Relaxed structures: I-4 Cu2ZnSnSe4(001) on P31c Si3N4(10-10)

4 cells of Cu2ZnSnSe4(001) on 3 of Si3N4(10-10), with [1-10] along [1-210]; the film is strained by +4.9% and −3.6% in the plane and −0.9% along its normal. The learned potential PET-MAD placed the film on the substrate, for up to three pairs of terminations. DFT then relaxed up to 6 Å on each side of the interface, with the rest of the substrate held and the rest of the film rigid, and the same atoms of each slab alone.

The interface (32 Cu, 144 N, 64 Se, 108 Si, 16 Sn and 16 Zn atoms), relaxed in r2SCAN+rVV10:
380
Lattice="0 7.7442 0 -16.8408 0 0 0 0 56" pbc="T T F"
Si -11.271 0.753 6.841
Si -5.657 0.753 6.841
Si -0.043 0.753 6.841
N -15.243 1.053 6.983
N -9.63 1.053 6.983
N -4.016 1.053 6.983
N -14.652 3.832 7.118
N -9.039 3.832 7.118
N -3.425 3.832 7.118
N -12.565 1.631 7.313
N -6.952 1.631 7.313
N -1.338 1.631 7.313
N -16.761 6.882 7.333
N -11.148 6.882 7.333
N -5.534 6.882 7.333
Si -14.201 2.337 7.465
Si -8.588 2.337 7.465
Si -2.974 2.337 7.465
N -13.89 6.314 7.69
N -8.276 6.314 7.69
N -2.663 6.314 7.69
Si -15.16 7.311 7.944
Si -9.547 7.311 7.944
Si -3.933 7.311 7.944
Si -14.182 4.718 8.433
Si -8.569 4.718 8.433
Si -2.955 4.718 8.433
Si -12.386 6.425 8.452
Si -6.773 6.425 8.452
Si -1.159 6.425 8.452
Si -12.435 1.581 9.131
Si -6.821 1.581 9.131
Si -1.208 1.581 9.131
N -12.495 4.861 9.129
N -6.881 4.861 9.129
N -1.267 4.861 9.129
N -13.948 2.305 9.282
N -8.334 2.305 9.282
N -2.721 2.305 9.282
N -16.674 2.429 9.62
N -11.06 2.429 9.62
N -5.447 2.429 9.62
N -15.256 7.73 9.613
N -12.379 7.704 9.627
N -9.642 7.73 9.613
N -6.766 7.704 9.627
N -4.028 7.73 9.613
N -1.152 7.704 9.627
N -15.373 4.974 9.746
N -9.76 4.974 9.746
N -4.146 4.974 9.746
Si -15.241 1.611 10.144
Si -9.627 1.611 10.144
Si -4.014 1.611 10.144
Si -11.258 4.106 10.058
Si -5.645 4.106 10.058
Si -0.031 4.106 10.058
Si -15.224 6.413 10.697
Si -9.611 6.413 10.697
Si -3.997 6.413 10.697
Si -12.399 7.4 11.299
Si -6.785 7.4 11.299
Si -1.172 7.4 11.299
N -16.618 6.506 11.718
N -13.823 6.502 11.695
N -11.004 6.506 11.718
N -8.209 6.502 11.695
N -5.39 6.506 11.718
N -2.595 6.502 11.695
N -11.543 3.872 11.79
N -5.929 3.872 11.79
N -0.316 3.872 11.79
N -15.311 1.687 11.866
N -9.697 1.687 11.866
N -4.083 1.687 11.866
N -12.504 1.158 12.171
N -6.89 1.158 12.171
N -1.277 1.158 12.171
Si -11.228 2.301 12.441
Si -5.615 2.301 12.441
Si -0.001 2.301 12.441
Si -11.228 5.221 12.825
Si -5.615 5.221 12.825
Si -0.001 5.221 12.825
Si -14.035 1.349 12.991
Si -8.422 1.349 12.991
Si -2.808 1.349 12.991
Si -14.035 6.173 13.375
Si -8.422 6.173 13.375
Si -2.808 6.173 13.375
N -15.311 5.03 13.645
N -9.697 5.03 13.645
N -4.083 5.03 13.645
N -14.35 0 14.026
N -8.736 0 14.026
N -3.123 0 14.026
N -12.504 5.559 13.95
N -6.89 5.559 13.95
N -1.277 5.559 13.95
N -13.816 2.628 14.148
N -8.203 2.628 14.148
N -2.589 2.628 14.148
N -16.623 2.664 14.127
N -11.01 2.664 14.127
N -5.396 2.664 14.127
Si -15.2 3.558 14.562
Si -9.587 3.558 14.562
Si -3.973 3.558 14.562
Si -12.394 2.557 15.14
Si -6.78 2.557 15.14
Si -1.166 2.557 15.14
Si -14.035 0.222 15.712
Si -8.422 0.222 15.712
Si -2.808 0.222 15.712
Si -12.394 5.501 15.683
Si -6.78 5.501 15.683
Si -1.166 5.501 15.683
N -12.504 1.028 15.956
N -6.89 1.028 15.956
N -1.277 1.028 15.956
N -13.816 6.324 16.24
N -8.203 6.324 16.24
N -2.589 6.324 16.24
N -15.197 3.872 16.261
N -12.39 3.872 16.261
N -9.584 3.872 16.261
N -6.777 3.872 16.261
N -3.97 3.872 16.261
N -1.163 3.872 16.261
N -16.623 6.324 16.282
N -11.01 6.324 16.282
N -5.396 6.324 16.282
N -15.311 1.028 16.566
N -9.697 1.028 16.566
N -4.083 1.028 16.566
Si -11.228 0.222 16.811
Si -5.615 0.222 16.811
Si -0.001 0.222 16.811
Si -15.2 5.501 16.839
Si -9.587 5.501 16.839
Si -3.973 5.501 16.839
Si -15.2 2.557 17.383
Si -9.587 2.557 17.383
Si -3.973 2.557 17.383
Si -12.394 3.558 17.961
Si -6.78 3.558 17.961
Si -1.166 3.558 17.961
N -16.623 2.628 18.374
N -11.01 2.628 18.374
N -5.396 2.628 18.374
N -13.816 2.664 18.395
N -8.203 2.664 18.395
N -2.589 2.664 18.395
N -11.543 0 18.497
N -5.929 0 18.497
N -0.316 0 18.497
N -15.311 5.559 18.572
N -9.697 5.559 18.572
N -4.083 5.559 18.572
N -12.504 5.03 18.877
N -6.89 5.03 18.877
N -1.277 5.03 18.877
Si -11.228 6.173 19.148
Si -5.615 6.173 19.148
Si -0.001 6.173 19.148
Si -11.228 1.349 19.532
Si -5.615 1.349 19.532
Si -0.001 1.349 19.532
Si -14.035 5.221 19.697
Si -8.422 5.221 19.697
Si -2.808 5.221 19.697
Si -14.035 2.301 20.081
Si -8.422 2.301 20.081
Si -2.808 2.301 20.081
N -15.311 1.158 20.352
N -9.697 1.158 20.352
N -4.083 1.158 20.352
N -6.89 1.695 20.648
N -12.486 1.713 20.692
N -1.271 1.699 20.663
N -14.338 3.867 20.745
N -8.746 3.876 20.738
N -3.12 3.87 20.731
N -16.613 6.528 20.835
N -11.01 6.518 20.826
N -8.187 6.502 20.838
N -5.391 6.53 20.827
N -2.577 6.496 20.844
N -13.818 6.501 20.855
Si -9.584 7.41 21.229
Si -3.964 7.423 21.249
Si -15.202 7.436 21.294
Si -12.398 6.42 21.841
Si -6.77 6.45 21.848
Si -1.158 6.412 21.846
Si -12.452 1.6 22.426
Si -6.762 1.65 22.374
Si -1.172 1.619 22.401
Si -14.053 4.075 22.445
Si -8.405 4.122 22.419
Si -2.797 4.078 22.417
N -12.498 4.884 22.665
N -6.889 4.928 22.682
N -1.279 4.893 22.69
N -2.606 2.437 22.949
N -8.202 2.467 22.915
N -9.583 7.727 22.895
N -3.987 7.742 22.926
N -1.164 7.734 22.944
N -15.188 0.002 22.994
N -6.758 0.033 22.957
N -13.852 2.436 23.012
N -5.409 2.498 22.985
N -12.397 7.721 22.965
N -16.653 2.434 23.071
N -11.089 2.416 23.244
N -15.323 4.867 23.293
N -9.656 4.918 23.314
N -4.049 4.886 23.274
Si -9.525 1.575 23.47
Si -4.009 1.622 23.504
Si -15.245 1.604 23.639
Si -5.606 4.148 23.576
Si -0.019 4.101 23.605
Si -11.226 4.23 23.627
Si -15.182 6.403 24.122
Si -3.99 6.415 24.06
Si -9.579 6.474 24.11
Si -1.149 7.365 24.637
Si -12.458 7.313 24.669
Si -6.726 7.404 24.665
N -5.421 6.416 24.963
N -16.629 6.49 25.006
N -10.999 6.523 25.029
N -13.821 6.447 25.11
N -2.701 6.752 25.139
N -9.702 1.536 25.197
Si -11.274 2.208 25.177
N -5.928 3.833 25.232
N -8.282 6.862 25.154
N -4.176 1.548 25.258
N -0.386 3.818 25.275
N -11.523 3.851 25.278
N -15.396 1.656 25.447
N -12.546 1.14 25.506
N -1.423 1.061 25.618
N -6.886 1.097 25.718
Si -0.217 2.247 25.922
Si -5.643 2.285 25.868
Si -3.052 0.482 25.998
Si -8.539 0.609 26.062
Si -13.974 1.447 26.437
Cu -5.318 5.203 26.422
Sn -16.521 5.214 26.687
Cu -13.861 5.359 26.749
Sn -11.181 5.305 26.76
Se -9.337 3.633 27.805
Se -4.501 7.116 27.815
Se -13.582 3.294 27.89
Se -5.193 3.344 27.954
Se -13.723 7.584 28.122
Se -9.106 0.09 28.169
Se -0.554 2.833 28.169
Se -0.807 6.982 28.23
Cu -11.413 7.091 28.898
Zn -2.897 3.118 29.078
Zn -6.846 7.433 29.129
Cu -7.366 3.548 29.201
Zn -11.188 3.17 29.256
Cu -15.377 3.224 29.452
Cu -2.832 6.909 29.476
Zn -15.687 7.306 29.51
Se -11.396 1.224 30.647
Se -11.232 5.28 30.575
Se -7.161 5.463 30.615
Se -3.038 1.211 30.661
Se -6.92 1.634 30.658
Se -15.572 5.205 30.741
Se -2.755 4.96 30.76
Se -15.374 1.416 30.975
Sn -9.161 1.38 32.026
Sn -4.995 5.24 32.047
Cu -9.229 5.268 32.026
Cu -13.227 1.381 32.131
Cu -4.98 1.385 32.073
Sn -0.832 1.386 32.088
Cu -0.721 5.241 32.096
Sn -13.367 5.254 32.064
Se -13.381 3.215 33.62
Se -4.961 3.215 33.62
Se -9.222 3.417 33.622
Se -0.801 3.417 33.622
Se -9.171 7.087 33.62
Se -0.751 7.087 33.62
Se -13.432 7.289 33.622
Se -5.011 7.289 33.622
Zn -15.512 3.317 34.887
Cu -11.3 3.319 34.862
Zn -7.092 3.317 34.887
Cu -2.88 3.319 34.862
Cu -15.511 7.191 34.862
Zn -11.302 7.189 34.887
Cu -7.09 7.191 34.862
Zn -2.881 7.189 34.887
Se -15.618 1.346 36.314
Se -7.198 1.346 36.314
Se -11.183 1.416 36.309
Se -2.763 1.416 36.309
Se -11.408 5.218 36.314
Se -2.988 5.218 36.314
Se -15.393 5.288 36.309
Se -6.973 5.288 36.309
Sn -13.399 1.381 37.683
Cu -9.193 1.377 37.689
Sn -4.978 1.381 37.683
Cu -0.773 1.377 37.689
Cu -13.403 5.249 37.689
Cu -4.983 5.249 37.689
Sn -9.188 5.253 37.683
Sn -0.768 5.253 37.683
Se -9.171 3.215 39.233
Se -0.751 3.215 39.233
Se -13.432 3.417 39.236
Se -5.011 3.417 39.236
Se -13.381 7.087 39.233
Se -4.961 7.087 39.233
Se -9.222 7.289 39.236
Se -0.801 7.289 39.236
Cu -15.511 3.319 40.476
Zn -11.302 3.317 40.5
Cu -7.09 3.319 40.476
Zn -2.881 3.317 40.5
Zn -15.512 7.189 40.5
Cu -11.3 7.191 40.476
Zn -7.092 7.189 40.5
Cu -2.88 7.191 40.476
Se -11.408 1.346 41.928
Se -2.988 1.346 41.928
Se -15.393 1.416 41.922
Se -6.973 1.416 41.922
Se -15.618 5.218 41.928
Se -7.198 5.218 41.928
Se -11.183 5.288 41.922
Se -2.763 5.288 41.922
Cu -13.403 1.377 43.302
Sn -9.188 1.381 43.296
Cu -4.983 1.377 43.302
Sn -0.768 1.381 43.296
Cu -9.193 5.249 43.302
Cu -0.773 5.249 43.302
Sn -13.399 5.253 43.296
Sn -4.978 5.253 43.296
Se -13.235 3.215 44.835
Se -4.815 3.215 44.835
Se -13.675 7.318 44.756
Se -5.254 7.318 44.756
Se -9.04 3.428 44.897
Se -0.62 3.428 44.897
Se -9.456 7.055 44.894
Se -1.035 7.055 44.894
Cu -11.121 2.89 45.871
Cu -2.701 2.89 45.871
Cu -15.72 7.108 46.084
Cu -7.3 7.108 46.084
Zn -15.254 3.274 46.261
Zn -6.833 3.274 46.261
Zn -11.814 7.288 46.315
Zn -3.394 7.288 46.315
Cu -9.286 0.541 47.005
Cu -0.866 0.541 47.005
Se -15.496 1.291 47.619
Se -7.076 1.291 47.619
Se -15.21 5.316 47.579
Se -6.789 5.316 47.579
Se -11.309 1.473 47.757
Se -2.888 1.473 47.757
Se -12.903 5.768 48.059
Se -4.482 5.768 48.059
Sn -13.444 0.482 49.21
Sn -5.024 0.482 49.21

The strained slab of I-4 Cu2ZnSnSe4(001) alone (32 Cu, 64 Se, 16 Sn and 16 Zn atoms), relaxed in r2SCAN+rVV10:
128
Lattice="0 7.7442 0 -16.8408 0 0 0 0 35.84" pbc="T T F"
Sn -16.379 5.123 6.953
Sn -7.959 5.121 6.952
Cu -13.787 5.162 7.604
Cu -5.364 5.163 7.591
Se -13.432 2.942 7.718
Se -5.014 2.944 7.72
Se -9.132 3.009 7.803
Se -0.711 3.011 7.804
Se -13.44 7.388 7.769
Se -5.019 7.387 7.773
Se -9.17 7.19 7.958
Se -0.749 7.193 7.959
Zn -11.345 3.334 8.865
Zn -2.925 3.335 8.864
Cu -11.392 7.09 8.946
Cu -2.969 7.092 8.946
Cu -15.43 3.401 9.038
Cu -7.014 3.398 9.037
Zn -15.429 7.378 9.132
Zn -7.01 7.378 9.133
Se -11.379 1.31 10.42
Se -2.959 1.312 10.421
Se -11.156 5.214 10.487
Se -2.737 5.215 10.486
Se -15.35 1.555 10.61
Se -6.931 1.553 10.611
Se -15.599 5.302 10.567
Se -7.178 5.301 10.565
Sn -9.195 1.367 11.843
Sn -0.773 1.367 11.842
Sn -13.363 5.236 11.849
Sn -4.943 5.236 11.848
Cu -13.282 1.362 11.876
Cu -4.861 1.362 11.876
Cu -9.193 5.232 11.887
Cu -0.775 5.233 11.888
Se -13.349 3.201 13.426
Se -4.929 3.201 13.426
Se -9.189 3.404 13.429
Se -0.769 3.404 13.429
Se -9.139 7.073 13.426
Se -0.719 7.073 13.426
Se -13.4 7.276 13.429
Se -4.979 7.276 13.429
Zn -15.48 3.303 14.694
Cu -11.268 3.306 14.669
Zn -7.059 3.303 14.694
Cu -2.848 3.306 14.669
Cu -15.478 7.178 14.669
Zn -11.27 7.175 14.694
Cu -7.058 7.178 14.669
Zn -2.849 7.175 14.694
Se -15.586 1.333 16.121
Se -7.166 1.333 16.121
Se -11.151 1.402 16.115
Se -2.731 1.402 16.115
Se -11.376 5.205 16.121
Se -2.955 5.205 16.121
Se -15.361 5.274 16.115
Se -6.941 5.274 16.115
Sn -13.367 1.368 17.489
Cu -9.161 1.363 17.495
Sn -4.946 1.368 17.489
Cu -0.741 1.363 17.495
Cu -13.371 5.235 17.495
Sn -9.156 5.24 17.489
Cu -4.951 5.235 17.495
Sn -0.736 5.24 17.489
Se -9.139 3.201 19.04
Se -0.719 3.201 19.04
Se -13.4 3.404 19.043
Se -4.979 3.404 19.043
Se -13.349 7.073 19.04
Se -4.929 7.073 19.04
Se -9.189 7.276 19.043
Se -0.769 7.276 19.043
Cu -15.478 3.306 20.283
Zn -11.27 3.303 20.307
Cu -7.058 3.306 20.283
Zn -2.849 3.303 20.307
Zn -15.48 7.175 20.307
Cu -11.268 7.178 20.283
Zn -7.059 7.175 20.307
Cu -2.848 7.178 20.283
Se -11.376 1.333 21.735
Se -2.955 1.333 21.735
Se -15.361 1.402 21.729
Se -6.941 1.402 21.729
Se -15.586 5.205 21.735
Se -7.166 5.205 21.735
Se -11.151 5.274 21.729
Se -2.731 5.274 21.729
Cu -13.371 1.363 23.109
Sn -9.156 1.368 23.103
Cu -4.951 1.363 23.109
Sn -0.736 1.368 23.103
Sn -13.367 5.24 23.103
Cu -9.161 5.235 23.109
Sn -4.946 5.24 23.103
Cu -0.741 5.235 23.109
Se -13.203 3.201 24.642
Se -4.783 3.201 24.642
Se -13.643 7.305 24.562
Se -5.222 7.305 24.562
Se -9.008 3.415 24.704
Se -0.588 3.415 24.704
Se -9.424 7.042 24.701
Se -1.003 7.042 24.701
Cu -11.089 2.877 25.677
Cu -2.669 2.877 25.677
Cu -15.688 7.094 25.891
Cu -7.268 7.094 25.891
Zn -15.222 3.261 26.068
Zn -6.801 3.261 26.068
Zn -11.782 7.275 26.122
Zn -3.361 7.275 26.122
Cu -9.254 0.528 26.812
Cu -0.833 0.528 26.812
Se -15.464 1.277 27.425
Se -7.044 1.277 27.425
Se -15.178 5.302 27.386
Se -6.757 5.302 27.386
Se -11.277 1.46 27.564
Se -2.856 1.46 27.564
Se -12.871 5.754 27.866
Se -4.45 5.754 27.866
Sn -13.412 0.469 29.017
Sn -4.992 0.469 29.017

The interface (32 Cu, 144 N, 64 Se, 108 Si, 16 Sn and 16 Zn atoms), relaxed in r2SCAN+rVV10:
380
Lattice="0 7.7442 0 -16.8408 0 0 0 0 56" pbc="T T F"
Si -11.271 0.753 7.324
Si -5.657 0.753 7.324
Si -0.043 0.753 7.324
N -15.243 1.053 7.466
N -9.63 1.053 7.466
N -4.016 1.053 7.466
N -14.652 3.832 7.6
N -9.039 3.832 7.6
N -3.425 3.832 7.6
N -12.565 1.631 7.796
N -6.952 1.631 7.796
N -1.338 1.631 7.796
N -16.761 6.882 7.815
N -11.148 6.882 7.815
N -5.534 6.882 7.815
Si -14.201 2.337 7.948
Si -8.588 2.337 7.948
Si -2.974 2.337 7.948
N -13.89 6.314 8.172
N -8.276 6.314 8.172
N -2.663 6.314 8.172
Si -15.16 7.311 8.426
Si -9.547 7.311 8.426
Si -3.933 7.311 8.426
Si -14.182 4.718 8.915
Si -8.569 4.718 8.915
Si -2.955 4.718 8.915
Si -12.386 6.425 8.935
Si -6.773 6.425 8.935
Si -1.159 6.425 8.935
Si -12.435 1.581 9.614
Si -6.821 1.581 9.614
Si -1.208 1.581 9.614
N -12.495 4.861 9.611
N -6.881 4.861 9.611
N -1.267 4.861 9.611
N -13.948 2.305 9.765
N -8.334 2.305 9.765
N -2.721 2.305 9.765
N -16.674 2.429 10.103
N -11.06 2.429 10.103
N -5.447 2.429 10.103
N -15.256 7.73 10.095
N -12.379 7.704 10.109
N -9.642 7.73 10.095
N -6.766 7.704 10.109
N -4.028 7.73 10.095
N -1.152 7.704 10.109
N -15.373 4.974 10.229
N -9.76 4.974 10.229
N -4.146 4.974 10.229
Si -11.258 4.106 10.54
Si -5.645 4.106 10.54
Si -0.031 4.106 10.54
Si -15.241 1.611 10.627
Si -9.627 1.611 10.627
Si -4.014 1.611 10.627
Si -15.224 6.413 11.179
Si -9.611 6.413 11.179
Si -3.997 6.413 11.179
Si -12.399 7.4 11.782
Si -6.785 7.4 11.782
Si -1.172 7.4 11.782
N -16.618 6.506 12.2
N -13.823 6.502 12.178
N -11.004 6.506 12.2
N -8.209 6.502 12.178
N -5.39 6.506 12.2
N -2.595 6.502 12.178
N -15.311 1.687 12.348
N -9.697 1.687 12.348
N -4.083 1.687 12.348
N -11.543 3.872 12.273
N -5.929 3.872 12.273
N -0.316 3.872 12.273
N -12.504 1.158 12.653
N -6.89 1.158 12.653
N -1.277 1.158 12.653
Si -11.228 2.301 12.924
Si -5.615 2.301 12.924
Si -0.001 2.301 12.924
Si -11.228 5.221 13.308
Si -5.615 5.221 13.308
Si -0.001 5.221 13.308
Si -14.035 1.349 13.473
Si -8.422 1.349 13.473
Si -2.808 1.349 13.473
Si -14.035 6.173 13.857
Si -8.422 6.173 13.857
Si -2.808 6.173 13.857
N -15.311 5.03 14.128
N -9.697 5.03 14.128
N -4.083 5.03 14.128
N -12.504 5.559 14.433
N -6.89 5.559 14.433
N -1.277 5.559 14.433
N -14.35 0 14.508
N -8.736 0 14.508
N -3.123 0 14.508
N -13.816 2.628 14.631
N -8.203 2.628 14.631
N -2.589 2.628 14.631
N -16.623 2.664 14.61
N -11.01 2.664 14.61
N -5.396 2.664 14.61
Si -15.2 3.558 15.044
Si -9.587 3.558 15.044
Si -3.973 3.558 15.044
Si -12.394 2.557 15.622
Si -6.78 2.557 15.622
Si -1.166 2.557 15.622
Si -14.035 0.222 16.194
Si -8.422 0.222 16.194
Si -2.808 0.222 16.194
Si -12.394 5.501 16.166
Si -6.78 5.501 16.166
Si -1.166 5.501 16.166
N -12.504 1.028 16.439
N -6.89 1.028 16.439
N -1.277 1.028 16.439
N -15.197 3.872 16.744
N -12.39 3.872 16.744
N -9.584 3.872 16.744
N -6.777 3.872 16.744
N -3.97 3.872 16.744
N -1.163 3.872 16.744
N -13.816 6.324 16.723
N -8.203 6.324 16.723
N -2.589 6.324 16.723
N -16.623 6.324 16.765
N -11.01 6.324 16.765
N -5.396 6.324 16.765
N -15.311 1.028 17.049
N -9.697 1.028 17.049
N -4.083 1.028 17.049
Si -11.228 0.222 17.293
Si -5.615 0.222 17.293
Si -0.001 0.222 17.293
Si -15.2 5.501 17.322
Si -9.587 5.501 17.322
Si -3.973 5.501 17.322
Si -15.2 2.557 17.865
Si -9.587 2.557 17.865
Si -3.973 2.557 17.865
Si -12.394 3.558 18.443
Si -6.78 3.558 18.443
Si -1.166 3.558 18.443
N -16.623 2.628 18.857
N -11.01 2.628 18.857
N -5.396 2.628 18.857
N -13.816 2.664 18.878
N -8.203 2.664 18.878
N -2.589 2.664 18.878
N -11.543 0 18.979
N -5.929 0 18.979
N -0.316 0 18.979
N -15.311 5.559 19.055
N -9.697 5.559 19.055
N -4.083 5.559 19.055
N -12.504 5.03 19.36
N -6.89 5.03 19.36
N -1.277 5.03 19.36
Si -11.228 6.173 19.63
Si -5.615 6.173 19.63
Si -0.001 6.173 19.63
Si -11.228 1.349 20.014
Si -5.615 1.349 20.014
Si -0.001 1.349 20.014
Si -14.035 5.221 20.18
Si -8.422 5.221 20.18
Si -2.808 5.221 20.18
Si -14.035 2.301 20.564
Si -8.422 2.301 20.564
Si -2.808 2.301 20.564
N -15.311 1.158 20.834
N -9.697 1.158 20.834
N -4.083 1.158 20.834
N -12.48 1.725 21.148
N -6.869 1.716 21.156
N -1.26 1.711 21.154
N -14.334 3.881 21.232
N -8.738 3.877 21.237
N -3.132 3.876 21.221
N -16.633 6.522 21.308
N -13.813 6.502 21.3
N -11.01 6.51 21.31
N -8.194 6.508 21.306
N -5.398 6.511 21.31
N -2.586 6.5 21.321
Si -15.2 7.409 21.722
Si -9.592 7.411 21.738
Si -3.983 7.407 21.732
Si -12.408 6.416 22.319
Si -6.795 6.418 22.316
Si -1.173 6.431 22.325
Si -12.409 1.62 22.888
Si -6.834 1.615 22.886
Si -1.21 1.609 22.88
Si -14.01 4.109 22.936
Si -2.826 4.115 22.912
Si -8.482 4.097 22.957
N -6.921 4.915 23.187
N -1.3 4.917 23.179
N -12.536 4.964 23.266
N -13.86 2.443 23.381
N -8.25 2.436 23.423
N -2.628 2.453 23.391
N -15.257 7.718 23.392
N -12.472 7.732 23.383
N -9.548 7.711 23.41
N -6.782 7.729 23.424
N -3.991 7.716 23.408
N -1.202 7.735 23.447
N -16.747 2.419 23.724
N -5.501 2.433 23.715
N -11.127 2.293 23.789
N -15.311 4.878 23.802
N -4.06 4.91 23.822
Si -15.189 1.582 23.95
N -9.657 4.888 23.917
Si -9.601 1.567 24.008
Si -3.963 1.58 23.953
Si -0.045 4.226 24.164
Si -5.654 4.262 24.175
Si -11.345 4.705 24.595
Si -15.255 6.431 24.586
Si -9.579 6.465 24.626
Si -4.017 6.457 24.644
Si -12.433 7.314 25.07
Si -6.779 7.343 25.123
Si -1.187 7.338 25.154
N -11.123 6.319 25.31
N -16.688 6.425 25.49
N -5.451 6.441 25.521
Si -11.414 2.249 25.628
N -13.979 6.789 25.649
N -15.36 1.572 25.675
N -4.11 1.586 25.678
Si -5.7 2.235 25.673
Si -0.123 2.195 25.713
N -8.344 6.9 25.745
N -2.745 6.863 25.728
N -9.765 1.569 25.772
N -5.983 3.843 25.796
N -0.425 3.816 25.79
N -11.781 3.805 25.922
N -12.571 1.034 25.989
N -6.882 1.112 25.999
N -1.305 1.072 26.117
Si -14.181 0.598 26.461
Si -8.491 0.738 26.504
Si -2.955 0.686 26.551
Zn -16.698 5.194 26.985
Zn -5.614 5.226 27.082
Se -15.075 0.19 28.509
Se -11.99 5.099 28.539
Se -3.602 0.728 28.739
Se -3.569 4.708 28.653
Se -7.488 5.145 28.736
Se -7.961 0.697 28.822
Cu -7.461 2.894 28.835
Se -11.878 1.492 28.872
Cu -15.912 2.26 29.042
Se -16.304 4.546 29.194
Cu -5.73 1.194 29.989
Sn -1.296 1.25 29.985
Cu -1.752 5.014 30.244
Sn -13.879 5.094 30.18
Cu -13.768 1.226 30.276
Sn -5.454 5.026 30.271
Sn -10.049 1.166 30.396
Cu -10.595 5.089 30.354
Se -1.42 6.918 31.643
Se -5.643 2.901 31.709
Se -5.629 7.152 31.702
Se -14.055 3.038 31.783
Se -1.609 3.171 31.785
Se -9.842 3.306 31.79
Se -9.833 6.804 31.833
Se -14.12 7.101 31.819
Zn -16.273 3.114 32.973
Cu -11.954 3.111 32.995
Zn -7.722 3.109 33.026
Cu -3.621 3.085 33.024
Cu -16.255 6.968 32.978
Zn -12.002 6.974 33.039
Cu -7.669 6.977 32.991
Zn -3.484 6.995 32.971
Se -16.293 1.135 34.449
Se -7.872 1.135 34.449
Se -11.858 1.204 34.443
Se -3.438 1.204 34.443
Se -12.083 5.007 34.449
Se -3.662 5.007 34.449
Se -16.068 5.076 34.443
Se -7.648 5.076 34.443
Sn -14.073 1.17 35.817
Cu -9.868 1.165 35.823
Sn -5.653 1.17 35.817
Cu -1.448 1.165 35.823
Cu -14.078 5.037 35.823
Sn -9.863 5.042 35.817
Cu -5.658 5.037 35.823
Sn -1.443 5.042 35.817
Se -9.846 3.003 37.367
Se -1.425 3.003 37.367
Se -14.106 3.206 37.37
Se -5.686 3.206 37.37
Se -14.056 6.875 37.367
Se -5.636 6.875 37.367
Se -9.896 7.078 37.37
Se -1.476 7.078 37.37
Cu -16.185 3.108 38.61
Zn -11.977 3.105 38.634
Cu -7.765 3.108 38.61
Zn -3.556 3.105 38.634
Zn -16.187 6.977 38.634
Cu -11.975 6.98 38.61
Zn -7.766 6.977 38.634
Cu -3.555 6.98 38.61
Se -12.083 1.135 40.062
Se -3.662 1.135 40.062
Se -16.068 1.204 40.056
Se -7.648 1.204 40.056
Se -16.293 5.007 40.062
Se -7.872 5.007 40.062
Se -11.858 5.076 40.056
Se -3.438 5.076 40.056
Cu -14.078 1.165 41.436
Sn -9.863 1.17 41.43
Cu -5.658 1.165 41.436
Sn -1.443 1.17 41.43
Sn -14.073 5.042 41.43
Cu -9.868 5.037 41.436
Sn -5.653 5.042 41.43
Cu -1.448 5.037 41.436
Se -14.056 3.003 42.981
Se -5.636 3.003 42.981
Se -9.896 3.206 42.984
Se -1.476 3.206 42.984
Se -9.846 6.875 42.981
Se -1.425 6.875 42.981
Se -14.106 7.078 42.984
Se -5.686 7.078 42.984
Zn -16.187 3.105 44.248
Cu -11.975 3.108 44.224
Zn -7.766 3.105 44.248
Cu -3.555 3.108 44.224
Cu -16.185 6.98 44.224
Zn -11.977 6.977 44.248
Cu -7.765 6.98 44.224
Zn -3.556 6.977 44.248
Se -16.454 1.136 45.654
Se -8.033 1.136 45.654
Se -12.043 1.213 45.674
Se -3.622 1.213 45.674
Se -11.905 5 45.678
Se -3.484 5 45.678
Se -15.91 5.076 45.651
Se -7.49 5.076 45.651
Sn -14.289 1.035 47.053
Sn -5.868 1.035 47.053
Sn -9.652 5.174 47.052
Sn -1.231 5.174 47.052
Cu -10.137 1.149 47.159
Cu -1.716 1.149 47.159
Cu -13.811 5.044 47.165
Cu -5.391 5.044 47.165
Zn -11.986 3.117 48.46
Zn -3.566 3.117 48.46
Se -14.256 3.117 48.592
Se -9.716 3.088 48.589
Se -5.836 3.117 48.592
Se -1.296 3.088 48.589
Cu -11.969 6.984 48.595
Cu -3.548 6.984 48.595
Se -14.221 6.856 48.693
Se -5.801 6.856 48.693
Se -9.715 7.095 48.693
Se -1.295 7.095 48.693
